Relaxed crystal structures

Sn (I4/mmm), relaxed in r2SCAN+rVV10:
{"group": "I4/mmm", "cell": {"a": 3.496, "c": 4.401}, "sites": [["Sn", "2a", 0, 0, 0]]}

SnH2F2 (Im-3m), relaxed in r2SCAN+rVV10:
{"group": "Im-3m", "cell": {"a": 8.49}, "sites": [["Sn", "6b", 0, 0.5, 0.5], ["F", "12d", 0.25, 0, 0.5], ["H", "12e", 0.302, 0, 0]]}

SnC2H6F2 (P21/c), relaxed in r2SCAN+rVV10:
{"group": "P2_1/c", "cell": {"a": 7.612, "b": 5.432, "c": 6.107, "beta": 115.65}, "sites": [["Sn", "2a", 0, 0, 0], ["F", "4e", -0.0617, 0.3256, 0.1568], ["C", "4e", 0.296, 0.097, 0.1281], ["H", "4e", 0.3075, 0.2969, 0.1295], ["H", "4e", 0.3496, 0.0165, 0.0053], ["H", "4e", 0.3761, 0.0232, 0.3106]]}

Cs2SnH2F4 (I4/mmm), relaxed in r2SCAN+rVV10:
{"group": "I4/mmm", "cell": {"a": 6.734, "c": 8.029}, "sites": [["Cs", "4d", 0, 0.5, 0.25], ["Sn", "2a", 0, 0, 0], ["F", "8h", 0.2177, 0.2177, 0], ["H", "4e", 0, 0, 0.2151]]}

KSn3RuF3 (Pm-3m), relaxed in r2SCAN+rVV10:
{"group": "Pm-3m", "cell": {"a": 5.211}, "sites": [["Ru", "1a", 0, 0, 0], ["K", "1b", 0.5, 0.5, 0.5], ["Sn", "3d", 0.5, 0, 0], ["F", "3c", 0, 0.5, 0.5]]}

BeSn3RuF4 (P-43m), relaxed in r2SCAN+rVV10:
{"group": "P-43m", "cell": {"a": 5.305}, "sites": [["Ru", "1a", 0, 0, 0], ["Be", "1b", 0.5, 0.5, 0.5], ["Sn", "3d", 0.5, 0, 0], ["F", "4e", 0.3357, 0.3357, 0.3357]]}

Sn3IrF3 (R-3c), relaxed in r2SCAN:
{"group": "R-3c", "cell": {"a": 7.223, "c": 17.664}, "sites": [["Ir", "6b", 0, 0, 0], ["Sn", "18e", 0.4457, 0, 0.25], ["F", "18d", 0.5, 0, 0]]}

Sn3IrF3 (R-3c), relaxed in r2SCAN+rVV10:
{"group": "R-3c", "cell": {"a": 7.197, "c": 17.616}, "sites": [["Ir", "6b", 0, 0, 0], ["Sn", "18e", 0.4459, 0, 0.25], ["F", "18d", 0.5, 0, 0]]}

CoSn3F3 (Pm-3m), relaxed in r2SCAN+rVV10:
{"group": "Pm-3m", "cell": {"a": 4.92}, "sites": [["Co", "1a", 0, 0, 0], ["Sn", "3d", 0.5, 0, 0], ["F", "3c", 0, 0.5, 0.5]]}

RhSn3F3 (R-3c), relaxed in r2SCAN+rVV10:
{"group": "R-3c", "cell": {"a": 7.183, "c": 17.585}, "sites": [["Rh", "6b", 0, 0, 0], ["Sn", "18e", 0.4485, 0, 0.25], ["F", "18d", 0.5, 0, 0]]}

KSn3OsF3 (Pm-3m), relaxed in r2SCAN+rVV10:
{"group": "Pm-3m", "cell": {"a": 5.218}, "sites": [["Os", "1a", 0, 0, 0], ["K", "1b", 0.5, 0.5, 0.5], ["Sn", "3d", 0.5, 0, 0], ["F", "3c", 0, 0.5, 0.5]]}

NaSn3OsF3 (R3m), relaxed in r2SCAN:
{"group": "R3m", "cell": {"a": 7.401, "c": 8.887}, "sites": [["Na", "3a", 0, 0, 0], ["Sn", "9b", 0.1584, 0.8416, 0.3411], ["Os", "3a", 0, 0, 0.5274], ["F", "9b", 0.203, 0.797, 0.8448]]}

CaSn6Os2F6 (Fm-3m), relaxed in r2SCAN:
{"group": "Fm-3m", "cell": {"a": 10.447}, "sites": [["Ca", "4a", 0, 0, 0], ["Os", "8c", 0.25, 0.25, 0.25], ["Sn", "24d", 0, 0.25, 0.25], ["F", "24e", 0.2125, 0, 0]]}

CoSn6IrF6 (R-3), relaxed in r2SCAN+rVV10:
{"group": "R-3", "cell": {"a": 7.075, "c": 17.332}, "sites": [["Co", "3a", 0, 0, 0], ["Ir", "3b", 0, 0, 0.5], ["Sn", "18f", 0.4671, 0.0079, 0.2519], ["F", "9e", 0.5, 0, 0], ["F", "9d", 0.5, 0, 0.5]]}

Sn3IrF3 (R3m), relaxed in r2SCAN+rVV10:
{"group": "R3m", "cell": {"a": 7.226, "c": 9.03}, "sites": [["Sn", "9b", 0.1576, 0.8424, 0], ["Ir", "3a", 0, 0, 0.1873], ["F", "9b", 0.1978, 0.8022, 0.5287]]}

CoSn3F3 (R3m), relaxed in r2SCAN+rVV10:
{"group": "R3m", "cell": {"a": 6.997, "c": 8.549}, "sites": [["Sn", "9b", 0.1615, 0.8385, 0], ["Co", "3a", 0, 0, 0.1806], ["F", "9b", 0.1934, 0.8066, 0.5082]]}

CoSn3F3 (Im-3), relaxed in r2SCAN+rVV10:
{"group": "Im-3", "cell": {"a": 9.784}, "sites": [["Co", "8c", 0.25, 0.25, 0.25], ["Sn", "24g", 0, 0.2758, 0.2216], ["F", "12d", 0.2283, 0, 0], ["F", "12e", 0.1559, 0, 0.5]]}

Sn3IrF3 (Im-3), relaxed in r2SCAN+rVV10:
{"group": "Im-3", "cell": {"a": 10.124}, "sites": [["Ir", "8c", 0.25, 0.25, 0.25], ["Sn", "24g", 0, 0.2858, 0.2114], ["F", "12d", 0.2487, 0, 0], ["F", "12e", 0.1578, 0, 0.5]]}
